Relaxed crystal structures

InCl (Pnma), relaxed in PBE:
{"group": "Pnma", "cell": {"a": 12.577, "b": 4.476, "c": 4.456}, "sites": [["In", "4c", 0.1153, 0.25, 0.0341], ["Cl", "4c", 0.8436, 0.25, 0.4875]]}

SnO (P4/nmm), relaxed in PBE:
{"group": "P4/nmm", "origin": 2, "cell": {"a": 3.867, "c": 5.073}, "sites": [["Sn", "2c", 0.25, 0.25, 0.2285], ["O", "2a", 0.75, 0.25, 0]]}

CaTe (P63/mmc), relaxed in PBE:
{"group": "P6_3/mmc", "cell": {"a": 4.465, "c": 7.654}, "sites": [["Ca", "2a", 0, 0, 0], ["Te", "2c", "1/3", "2/3", 0.25]]}

PrN (P63/mmc), relaxed in PBE:
{"group": "P6_3/mmc", "cell": {"a": 4.264, "c": 5.273}, "sites": [["Pr", "2c", "1/3", "2/3", 0.25], ["N", "2d", "1/3", "2/3", 0.75]]}

InBr (Pnma), relaxed in PBE:
{"group": "Pnma", "cell": {"a": 8.913, "b": 4.625, "c": 6.642}, "sites": [["In", "4c", 0.0728, 0.25, 0.6892], ["Br", "4c", 0.1752, 0.25, 0.1275]]}

InCl (Pnma), relaxed in PBE:
{"group": "Pnma", "cell": {"a": 8.878, "b": 4.414, "c": 6.38}, "sites": [["In", "4c", 0.0895, 0.25, 0.6881], ["Cl", "4c", 0.1773, 0.25, 0.126]]}

ZnO (Pnma), relaxed in PBE:
{"group": "Pnma", "cell": {"a": 6.101, "b": 3.358, "c": 5.508}, "sites": [["Zn", "4c", 0.1721, 0.25, 0.5992], ["O", "4c", 0.8267, 0.25, 0.5965]]}
